Relaxed structures from a DFT study of one Au atom on free-standing monolayer 1H-MoTe2 with one Te vacancy in the upper face

They can include metastable forms and reference structures, such as a clean host or a free molecule. Learned potentials proposed many of the starting structures, and made any amorphous part.

A slab (AuMo21Te41, net moment 1 μB), relaxed in r2SCAN+rVV10:
63
Lattice="15.928 3.0653 0 -10.6187 12.2614 0 0 0 18" pbc="T T F"
Te -1.802 3.066 7.195
Te 1.756 3.063 7.197
Te 8.813 3.055 7.224
Te 12.331 3.055 7.156
Te 15.903 3.081 7.234
Te -3.564 6.122 7.229
Te 3.519 6.123 7.236
Te 7.048 6.122 7.24
Te -1.789 9.183 7.227
Te 1.754 9.19 7.235
Te 8.818 9.189 7.238
Te -3.551 12.246 7.22
Te -7.069 12.25 7.153
Te 3.534 12.256 7.197
Te 7.036 12.256 7.198
Te 5.283 3.048 7.263
Te -0.021 6.118 7.259
Te 10.592 6.12 7.267
Te -5.339 9.189 7.264
Te 5.284 9.195 7.273
Te -0.012 12.253 7.263
Mo 1.855 1 8.956
Mo -0.022 4.038 9.021
Mo 10.601 4.027 9.025
Mo -3.535 4.089 9.03
Mo 3.49 4.084 9.031
Mo 7.072 4.083 9.038
Mo 14.026 4.071 8.956
Mo -5.334 7.117 9.036
Mo 5.282 7.127 9.046
Mo -1.812 7.152 9.034
Mo 1.769 7.156 9.039
Mo 8.799 7.153 9.041
Mo -3.537 10.224 9.03
Mo -0.019 10.183 9.035
Mo 3.496 10.247 9.041
Mo 7.074 10.246 9.041
Mo -7.161 10.25 9.01
Mo -5.337 13.219 9.024
Mo -1.814 13.29 9.03
Mo 1.805 13.315 9.012
Mo 5.283 13.268 8.988
Au -0.025 0.053 10.683
Te -1.781 3.002 10.809
Te 1.733 2.998 10.808
Te 5.278 3.035 10.801
Te 12.388 3.05 10.843
Te 8.827 3.051 10.839
Te -3.56 6.116 10.84
Te -0.023 6.105 10.804
Te 3.511 6.113 10.844
Te 7.052 6.117 10.847
Te 10.601 6.108 10.8
Te -5.354 9.201 10.788
Te -1.792 9.185 10.839
Te 1.75 9.194 10.842
Te 5.285 9.202 10.817
Te 8.823 9.194 10.842
Te -7.124 12.241 10.844
Te -3.56 12.248 10.836
Te 0 12.264 10.79
Te 3.537 12.309 10.83
Te 7.033 12.309 10.826

A slab (AuMo21Te41, net moment 1 μB), relaxed in r2SCAN+rVV10:
63
Lattice="15.928 3.0653 0 -10.6187 12.2614 0 0 0 18" pbc="T T F"
Te 0.018 0.021 7.234
Te -1.779 3.082 7.195
Te 1.782 3.126 7.157
Te 8.852 3.104 7.237
Te 12.399 3.114 7.198
Te -3.544 6.156 7.234
Te 3.542 6.174 7.224
Te 7.081 6.169 7.239
Te -1.778 9.227 7.226
Te 1.756 9.222 7.22
Te 8.846 9.225 7.235
Te -7.069 12.297 7.194
Te -3.542 12.295 7.229
Te 3.519 12.267 7.154
Te 7.079 12.281 7.195
Te 5.307 3.101 7.267
Te -0.008 6.153 7.262
Te 10.624 6.161 7.272
Te -5.316 9.229 7.259
Te 5.301 9.235 7.262
Te 0.002 12.299 7.263
Mo 5.301 1.025 9.03
Mo 1.815 1.149 8.956
Mo 0.002 4.048 9.011
Mo -3.499 4.119 9.04
Mo 3.49 4.14 9.025
Mo 7.098 4.137 9.04
Mo 10.639 4.086 9.04
Mo 14.151 4.13 8.986
Mo -5.313 7.16 9.038
Mo -1.797 7.195 9.034
Mo 1.791 7.195 9.03
Mo 5.304 7.168 9.038
Mo 8.834 7.197 9.045
Mo -0.002 10.221 9.03
Mo -7.118 10.27 9.02
Mo -3.525 10.263 9.034
Mo 3.493 10.282 9.023
Mo 7.095 10.271 9.03
Mo 5.246 13.227 8.955
Mo -1.794 13.33 9.035
Mo 1.832 13.346 9.01
Au -10.57 12.264 10.683
Te -1.735 3.053 10.831
Te 1.749 3.081 10.842
Te 5.292 3.099 10.8
Te 8.854 3.097 10.841
Te 12.446 3.091 10.825
Te -0.004 6.137 10.789
Te -3.538 6.158 10.841
Te 3.532 6.164 10.838
Te 7.075 6.168 10.846
Te 10.63 6.158 10.816
Te -5.327 9.237 10.803
Te -1.774 9.229 10.838
Te 1.763 9.228 10.835
Te 5.294 9.246 10.8
Te 8.841 9.238 10.844
Te -7.135 12.309 10.81
Te -3.548 12.294 10.84
Te 0.02 12.306 10.788
Te 3.54 12.319 10.842
Te 7.034 12.334 10.809

A slab (AuMo21Te41, net moment 1 μB), relaxed in r2SCAN+rVV10:
63
Lattice="15.928 3.0653 0 -10.6187 12.2614 0 0 0 18" pbc="T T F"
Au -8.697 11.146 6.132
Te 15.91 3.075 7.982
Te -1.795 3.033 8.207
Te 1.78 3.029 8.19
Te 12.409 3.109 8.215
Te -3.549 6.123 8.245
Te -0.001 6.125 8.232
Te -5.313 9.197 8.216
Te -1.77 9.199 8.24
Te 1.779 9.197 8.244
Te -7.092 12.301 8.184
Te -3.535 12.277 8.245
Te 0.006 12.272 8.236
Te 3.57 12.268 8.185
Te 7.035 12.252 8.189
Te 5.327 3.073 8.262
Te 8.857 3.079 8.268
Te 3.54 6.112 8.258
Te 7.077 6.132 8.282
Te 10.605 6.138 8.264
Te 5.304 9.175 8.259
Te 8.832 9.191 8.257
Mo 1.623 0.923 9.893
Mo 14.292 4.019 9.941
Mo 5.31 13.456 9.892
Mo 5.306 1.033 10.049
Mo -0.005 4.03 9.981
Mo 3.521 4.048 10.036
Mo -1.774 7.144 10.03
Mo 1.769 7.144 10.039
Mo 12.393 7.136 10.039
Mo -5.324 7.16 10.035
Mo -7.128 10.247 9.957
Mo -3.552 10.228 10.026
Mo 0.008 10.224 10.031
Mo 3.554 10.246 10.027
Mo -1.76 13.288 10.048
Mo 1.822 13.315 9.984
Mo 7.086 4.088 10.074
Mo 10.646 4.096 10.05
Mo 5.293 7.142 10.069
Mo 8.848 7.164 10.072
Mo 7.057 10.217 10.054
Te 1.697 2.92 11.764
Te -1.715 2.962 11.785
Te 12.523 3.074 11.786
Te -3.54 6.127 11.827
Te -0.005 6.077 11.803
Te 3.508 6.092 11.844
Te -5.364 9.232 11.793
Te -1.774 9.199 11.819
Te 1.78 9.211 11.824
Te -7.213 12.263 11.758
Te -3.547 12.26 11.838
Te 0.055 12.286 11.807
Te 3.623 12.384 11.766
Te 7.003 12.382 11.754
Te 5.293 3.055 11.855
Te 8.881 3.061 11.854
Te 7.075 6.135 11.868
Te 10.636 6.132 11.855
Te 5.291 9.21 11.852
Te 8.838 9.23 11.854

A slab (AuMo21Te41, net moment 1 μB), relaxed in r2SCAN+rVV10:
63
Lattice="15.928 3.0653 0 -10.6187 12.2614 0 0 0 18" pbc="T T F"
Au -10.612 12.26 6.193
Te -1.778 3.118 8.019
Te 12.338 3.053 8.035
Te 3.504 12.226 8.034
Te 7.122 12.228 8.021
Te 1.778 3.09 8.053
Te 8.82 3.062 8.113
Te 3.546 6.144 8.119
Te 7.079 6.128 8.125
Te -3.538 6.154 8.105
Te -1.771 9.202 8.108
Te 1.752 9.185 8.107
Te 8.867 9.176 8.11
Te -7.058 12.26 8.052
Te -3.534 12.258 8.114
Te 0 6.115 8.241
Te 10.64 6.12 8.246
Te -5.324 9.211 8.241
Te 5.311 9.217 8.248
Te 0.015 12.273 8.243
Te 5.287 3.054 8.252
Te 5.287 15.313 8.745
Mo 2.011 1.16 9.905
Mo -0.004 3.931 9.931
Mo 10.617 3.95 9.938
Mo -3.408 4.158 9.938
Mo 13.871 4.283 9.873
Mo -5.309 7.061 9.944
Mo -1.853 7.207 9.943
Mo 1.849 7.2 9.948
Mo 8.784 7.19 9.949
Mo -0.002 10.124 9.946
Mo -7.218 10.297 9.932
Mo -3.458 10.266 9.947
Mo 3.417 10.287 9.938
Mo 7.203 10.295 9.938
Mo 5.332 12.935 9.873
Mo -1.854 13.332 9.949
Mo 1.907 13.363 9.93
Mo 3.419 4.146 9.95
Mo 7.141 4.125 9.955
Mo 5.312 7.075 9.952
Mo -5.323 13.15 9.952
Te -0.004 6.103 11.641
Te 10.654 6.115 11.637
Te -5.336 9.213 11.641
Te 5.311 9.234 11.638
Te 0.029 12.279 11.64
Te 5.28 3.05 11.656
Te 1.742 3.047 11.802
Te -1.749 3.054 11.807
Te 8.84 3.062 11.786
Te 12.419 3.071 11.791
Te -3.536 6.143 11.778
Te 3.54 6.143 11.784
Te 7.081 6.133 11.782
Te -1.77 9.199 11.784
Te 1.76 9.197 11.784
Te 8.86 9.19 11.779
Te -7.112 12.248 11.806
Te -3.536 12.256 11.784
Te 3.558 12.286 11.793
Te 7.078 12.283 11.805

A slab (AuMo21Te41, net moment 1 μB), relaxed in r2SCAN+rVV10:
63
Lattice="15.928 3.0653 0 -10.6187 12.2614 0 0 0 18" pbc="T T F"
Au 5.306 13.164 6.141
Te -0.002 0.02 7.991
Te -1.789 3.035 8.196
Te 1.787 3.03 8.201
Te 12.403 3.105 8.2
Te -3.546 6.127 8.246
Te -0.002 6.121 8.237
Te -5.308 9.201 8.235
Te -1.767 9.197 8.243
Te 1.773 9.188 8.242
Te 5.306 9.172 8.247
Te -7.094 12.297 8.195
Te -3.545 12.269 8.243
Te -0.006 12.269 8.235
Te 3.558 12.257 8.197
Te 7.051 12.26 8.202
Te 5.321 3.071 8.259
Te 8.856 3.075 8.256
Te 3.539 6.115 8.254
Te 7.08 6.13 8.271
Te 10.609 6.141 8.258
Te 8.838 9.196 8.251
Mo 1.635 0.94 9.917
Mo 14.296 4.015 9.918
Mo 5.301 13.457 9.912
Mo 5.287 1.023 10.032
Mo -0.003 4.024 9.985
Mo 3.525 4.059 10.039
Mo 10.644 4.094 10.038
Mo -1.774 7.145 10.035
Mo 1.77 7.142 10.041
Mo 12.401 7.134 10.033
Mo -5.323 7.156 10.04
Mo -3.542 10.226 10.035
Mo 0.011 10.222 10.033
Mo 3.553 10.224 10.028
Mo 7.055 10.23 10.034
Mo -7.118 10.256 9.985
Mo -1.773 13.29 10.042
Mo 1.806 13.32 9.984
Mo 7.091 4.085 10.063
Mo 5.299 7.141 10.061
Mo 8.845 7.167 10.062
Te -1.71 2.945 11.778
Te 1.705 2.934 11.775
Te 5.298 3.051 11.843
Te 8.884 3.063 11.847
Te 12.526 3.077 11.775
Te -3.538 6.12 11.829
Te -0.005 6.073 11.804
Te 3.516 6.1 11.846
Te 10.636 6.132 11.843
Te -5.353 9.228 11.806
Te -1.767 9.198 11.826
Te 1.781 9.207 11.829
Te 5.3 9.209 11.844
Te 8.829 9.232 11.845
Te -7.21 12.269 11.778
Te -3.558 12.264 11.834
Te 0.043 12.289 11.805
Te 3.608 12.371 11.763
Te 6.997 12.381 11.761
Te 7.078 6.132 11.859

A slab (AuMo21Te41, net moment 1 μB), relaxed in r2SCAN+rVV10:
63
Lattice="15.928 3.0653 0 -10.6187 12.2614 0 0 0 18" pbc="T T F"
Au 0.004 2.209 6.133
Te 5.308 15.305 7.983
Te -1.801 3.035 8.182
Te 1.798 3.032 8.188
Te 12.413 3.092 8.189
Te -3.557 6.127 8.244
Te -0.001 6.127 8.215
Te -5.323 9.196 8.235
Te -1.774 9.194 8.239
Te 1.779 9.192 8.245
Te -7.102 12.284 8.184
Te -3.546 12.269 8.243
Te 0.004 12.263 8.231
Te 3.579 12.254 8.207
Te 7.029 12.256 8.215
Te 5.328 3.071 8.258
Te 8.862 3.075 8.257
Te 3.551 6.119 8.257
Te 7.077 6.128 8.282
Te 10.602 6.141 8.261
Te 5.308 9.18 8.265
Te 8.831 9.196 8.268
Mo 1.618 0.937 9.892
Mo 14.314 4.011 9.893
Mo 5.3 13.43 9.942
Mo 5.276 1.02 10.026
Mo -0.004 4.03 9.956
Mo 10.66 4.091 10.035
Mo -1.774 7.136 10.026
Mo 1.769 7.135 10.034
Mo 12.379 7.144 10.048
Mo -5.321 7.158 10.047
Mo -7.134 10.247 9.984
Mo -3.551 10.222 10.031
Mo 0.007 10.218 10.03
Mo 3.549 10.23 10.039
Mo -1.764 13.287 10.038
Mo 1.819 13.307 9.981
Mo 3.549 4.069 10.053
Mo 7.095 4.078 10.069
Mo 5.298 7.145 10.072
Mo 8.843 7.158 10.073
Mo 7.057 10.236 10.051
Te -1.707 2.949 11.757
Te 1.701 2.939 11.754
Te 8.896 3.057 11.843
Te 12.549 3.075 11.763
Te -3.537 6.125 11.837
Te -0.006 6.065 11.792
Te -5.36 9.231 11.806
Te -1.772 9.191 11.818
Te 1.771 9.196 11.827
Te -7.229 12.272 11.765
Te -3.56 12.263 11.823
Te 0.047 12.283 11.802
Te 3.6 12.359 11.785
Te 7.003 12.372 11.786
Te 5.304 3.042 11.851
Te 3.514 6.104 11.854
Te 7.076 6.124 11.867
Te 10.635 6.122 11.855
Te 5.298 9.21 11.856
Te 8.835 9.225 11.854

A slab (AuMo21Te41, net moment 1 μB), relaxed in r2SCAN+rVV10:
63
Lattice="15.928 3.0653 0 -10.6187 12.2614 0 0 0 18" pbc="T T F"
Te 1.775 3.048 7.197
Te -1.785 3.095 7.154
Te 8.845 3.069 7.235
Te 12.377 3.072 7.197
Te -3.541 6.145 7.22
Te 3.541 6.124 7.237
Te 7.081 6.126 7.239
Te -1.77 9.203 7.226
Te 1.769 9.196 7.228
Te 8.855 9.187 7.224
Te 3.533 12.249 7.193
Te 7.096 12.234 7.156
Te -7.092 12.277 7.197
Te -3.547 12.268 7.234
Te 5.288 15.314 7.234
Te 5.302 3.061 7.272
Te 0 6.125 7.263
Te 10.626 6.134 7.262
Te -5.317 9.207 7.262
Te 5.311 9.195 7.266
Te 0.001 12.267 7.259
Mo 1.776 1.026 8.987
Mo -0.008 4.017 9.01
Mo -3.491 4.111 9.023
Mo 3.497 4.085 9.04
Mo 7.094 4.094 9.045
Mo 10.626 4.063 9.031
Mo 14.115 4.187 8.958
Mo -5.314 7.128 9.029
Mo 5.313 7.126 9.04
Mo -1.797 7.168 9.029
Mo 1.791 7.165 9.035
Mo 8.836 7.165 9.038
Mo -7.144 10.25 9.012
Mo -3.52 10.236 9.034
Mo 0.001 10.198 9.033
Mo 3.515 10.238 9.029
Mo 7.119 10.249 9.024
Mo -5.333 13.248 9.04
Mo 5.366 13.192 8.955
Mo -1.792 13.297 9.037
Mo 1.803 13.306 9.02
Au 5.255 15.295 10.683
Te 1.732 3.019 10.826
Te -1.75 3.053 10.843
Te 5.296 3.058 10.816
Te 8.858 3.066 10.843
Te 12.444 3.084 10.808
Te -3.539 6.136 10.835
Te -0.003 6.106 10.788
Te 3.534 6.126 10.841
Te 7.084 6.131 10.846
Te 10.639 6.135 10.801
Te -5.332 9.212 10.789
Te -1.77 9.199 10.838
Te 1.772 9.202 10.839
Te 5.317 9.209 10.799
Te 8.851 9.201 10.838
Te -7.139 12.254 10.829
Te -3.548 12.262 10.841
Te 0.014 12.272 10.803
Te 3.578 12.3 10.81
Te 7.072 12.286 10.842

A slab (AuMo21Te41, net moment 1 μB), relaxed in r2SCAN+rVV10:
63
Lattice="15.928 3.0653 0 -10.6187 12.2614 0 0 0 18" pbc="T T F"
Te -0.163 0.247 6.884
Te 7.286 12.003 6.953
Te -1.831 3.196 7.062
Te 1.723 3.183 7.051
Te -5.151 9.126 7.081
Te 5.233 3.01 7.214
Te 12.365 3.033 7.247
Te -3.517 6.137 7.185
Te 3.511 6.126 7.238
Te 7.038 6.085 7.242
Te 10.603 6.076 7.211
Te -0.006 6.214 7.197
Te 8.903 9.093 7.173
Te 5.237 9.176 7.242
Te -1.708 9.253 7.245
Te -7.283 12.186 7.187
Te -3.57 12.258 7.232
Te 8.818 3.033 7.257
Te 1.829 9.278 7.306
Te 0.098 12.3 7.333
Te 3.942 12.443 7.617
Mo 6.493 13.949 8.624
Mo 1.443 1.253 8.831
Mo -0.053 4.105 8.933
Mo 14.113 4.306 8.87
Mo -6.935 9.944 8.871
Mo 3.441 4.032 8.996
Mo 7.006 4.03 9.028
Mo -3.539 4.088 8.98
Mo 10.597 4.079 9.041
Mo -5.273 7.146 8.968
Mo 5.28 7.123 9.039
Mo 8.857 7.103 9.009
Mo -1.782 7.178 9.004
Mo 1.75 7.159 9.036
Mo 7.099 10.064 8.952
Mo -3.553 10.201 9.008
Mo -5.435 13.218 8.972
Mo 0.03 10.242 9.093
Mo -1.798 13.264 9.056
Mo 3.587 10.207 9.166
Mo 1.842 13.337 9.16
Au 4.643 14.684 10.3
Te -7.453 12.13 10.532
Te 6.991 12.193 10.613
Te 1.619 3.039 10.805
Te 5.192 2.971 10.79
Te 8.804 3.048 10.832
Te -1.761 3.104 10.789
Te -3.542 6.121 10.785
Te -0.036 6.121 10.787
Te 3.499 6.075 10.809
Te 7.063 6.081 10.81
Te 10.62 6.132 10.811
Te -5.294 9.145 10.824
Te -1.785 9.206 10.828
Te 8.884 9.165 10.777
Te -3.651 12.242 10.798
Te 12.429 3.178 10.858
Te 5.362 9.135 10.861
Te 1.761 9.162 10.892
Te -0.009 12.293 10.886
Te 3.486 12.187 11.116

A slab (AuMo21Te41, net moment 1 μB), relaxed in r2SCAN+rVV10:
63
Lattice="15.928 3.0653 0 -10.6187 12.2614 0 0 0 18" pbc="T T F"
Te 11.763 2.99 6.908
Te -10.16 12.285 6.897
Te 3.57 12.056 7.108
Te -0.205 12.132 7.219
Te 7.261 12.153 7.167
Te -1.7 3.036 7.435
Te 8.665 3.046 7.43
Te 1.819 3.14 7.424
Te -3.507 6.106 7.428
Te 0.021 6.165 7.398
Te 10.608 6.182 7.387
Te 5.356 9.148 7.38
Te -5.259 9.172 7.388
Te -1.793 9.155 7.433
Te 1.744 9.154 7.368
Te 8.887 9.167 7.417
Te -3.593 12.245 7.415
Te -6.976 12.313 7.389
Te 5.285 3.088 7.474
Te 3.559 6.133 7.484
Te 7.081 6.123 7.468
Au 3.46 14.631 7.835
Mo 5.591 13.316 8.821
Mo 1.522 13.203 8.904
Mo 1.696 1.003 9.091
Mo 10.535 4.125 9.102
Mo -7.088 10.218 9.115
Mo 3.552 10.195 9.103
Mo 7.098 10.274 9.147
Mo 0.026 4.173 9.219
Mo -1.738 7.119 9.23
Mo 12.404 7.111 9.201
Mo -5.29 7.151 9.209
Mo 1.757 7.181 9.23
Mo 5.34 7.183 9.249
Mo 8.867 7.156 9.236
Mo -3.558 10.222 9.218
Mo 0.007 10.24 9.167
Mo -1.791 13.215 9.179
Mo 5.33 1.046 9.258
Mo -0.99 1.234 9.259
Mo 3.544 4.081 9.281
Mo 7.018 4.095 9.286
Te 12.617 3.131 10.599
Te 3.606 12.465 10.598
Te -7.195 12.253 10.945
Te 7.016 12.39 10.89
Te 1.707 2.973 10.993
Te 8.893 3.043 10.972
Te -3.534 6.097 11.001
Te 10.65 6.078 10.996
Te 3.539 6.165 11.041
Te -5.354 9.213 10.979
Te -1.75 9.207 10.986
Te 8.833 9.239 10.989
Te 1.809 9.277 10.97
Te 5.308 9.296 10.968
Te -3.532 12.248 11.037
Te 0.048 12.292 10.952
Te -1.688 3.081 11.076
Te 5.294 3.057 11.103
Te 0.028 6.167 11.059
Te 7.095 6.163 11.062

A slab (AuMo21Te41, net moment 1 μB), relaxed in r2SCAN+rVV10:
63
Lattice="15.928 3.0653 0 -10.6187 12.2614 0 0 0 18" pbc="T T F"
Te -1.734 3.042 7.171
Te 1.75 3.071 7.159
Te 5.292 3.09 7.2
Te 8.853 3.088 7.158
Te 12.445 3.081 7.174
Te -3.538 6.148 7.159
Te -0.004 6.128 7.21
Te 10.63 6.148 7.183
Te 3.532 6.155 7.162
Te 7.075 6.159 7.154
Te -5.327 9.228 7.196
Te -1.774 9.219 7.162
Te 1.763 9.219 7.165
Te 5.294 9.237 7.199
Te 8.841 9.229 7.157
Te -7.134 12.3 7.19
Te -3.548 12.285 7.16
Te 0.02 12.296 7.211
Te 3.539 12.31 7.158
Te 7.033 12.325 7.192
Au -10.567 12.255 7.317
Mo 1.816 1.14 9.045
Mo 0.003 4.04 8.989
Mo -3.5 4.109 8.96
Mo 3.491 4.13 8.975
Mo 7.097 4.128 8.959
Mo 10.639 4.077 8.96
Mo 14.15 4.117 9.013
Mo -5.313 7.151 8.962
Mo -1.796 7.185 8.966
Mo 1.79 7.186 8.971
Mo 5.304 7.16 8.962
Mo 8.835 7.187 8.954
Mo -0.002 10.212 8.97
Mo -7.117 10.26 8.98
Mo -3.526 10.253 8.966
Mo 3.493 10.273 8.977
Mo 7.095 10.261 8.97
Mo 5.245 13.22 9.045
Mo -5.317 13.277 8.97
Mo -1.794 13.32 8.964
Mo 1.831 13.336 8.99
Te 5.307 3.092 10.734
Te -0.008 6.144 10.739
Te 10.624 6.151 10.728
Te -5.316 9.219 10.741
Te 5.301 9.226 10.739
Te 0.002 12.289 10.738
Te 0.018 0.012 10.767
Te -1.779 3.072 10.804
Te 1.783 3.118 10.843
Te 8.852 3.094 10.762
Te 12.398 3.104 10.802
Te -3.544 6.146 10.765
Te 3.542 6.165 10.776
Te 7.081 6.16 10.761
Te -1.778 9.218 10.773
Te 1.756 9.213 10.78
Te 8.846 9.216 10.764
Te -7.068 12.288 10.806
Te -3.541 12.286 10.77
Te 3.519 12.258 10.846
Te 7.078 12.272 10.805

A slab (Mo21Te41), relaxed in r2SCAN+rVV10:
62
Lattice="15.928 3.0653 0 -10.6187 12.2614 0 0 0 18" pbc="T T F"
Te 5.286 15.318 7.073
Te -1.805 3.018 7.273
Te 1.76 3.013 7.278
Te 5.296 3.059 7.327
Te 8.837 3.066 7.327
Te 12.396 3.09 7.278
Te -3.567 6.113 7.318
Te -0.022 6.115 7.307
Te 3.518 6.107 7.327
Te 7.056 6.122 7.343
Te 10.588 6.129 7.327
Te -5.34 9.188 7.307
Te -1.793 9.187 7.315
Te 1.755 9.188 7.318
Te 5.283 9.177 7.327
Te 8.811 9.192 7.327
Te -7.13 12.282 7.273
Te -3.569 12.26 7.318
Te -0.019 12.257 7.307
Te 3.555 12.261 7.273
Te 7.01 12.262 7.278
Mo 1.599 0.92 8.997
Mo 14.289 3.997 8.997
Mo 5.279 13.448 8.997
Mo 5.258 1.013 9.104
Mo -0.024 4.022 9.058
Mo 3.505 4.046 9.109
Mo 7.066 4.073 9.132
Mo 10.628 4.084 9.109
Mo -5.341 7.145 9.112
Mo -1.794 7.134 9.106
Mo 1.749 7.136 9.112
Mo 5.276 7.137 9.132
Mo 12.379 7.119 9.104
Mo 8.825 7.155 9.132
Mo -7.151 10.237 9.058
Mo -3.571 10.214 9.106
Mo -0.015 10.213 9.106
Mo 3.53 10.233 9.104
Mo 7.033 10.234 9.109
Mo -1.788 13.28 9.112
Mo 1.795 13.301 9.058
Te 1.682 2.927 10.848
Te 12.51 3.065 10.848
Te 6.975 12.373 10.848
Te -1.729 2.938 10.852
Te 5.274 3.04 10.915
Te 8.863 3.053 10.915
Te -3.557 6.106 10.9
Te -0.025 6.069 10.878
Te 3.495 6.09 10.915
Te 7.056 6.122 10.927
Te 10.615 6.12 10.915
Te -5.378 9.215 10.878
Te -1.793 9.187 10.897
Te 1.757 9.2 10.9
Te 5.278 9.205 10.915
Te 8.809 9.221 10.915
Te -7.237 12.256 10.851
Te -3.579 12.255 10.9
Te 0.023 12.277 10.878
Te 3.586 12.367 10.852
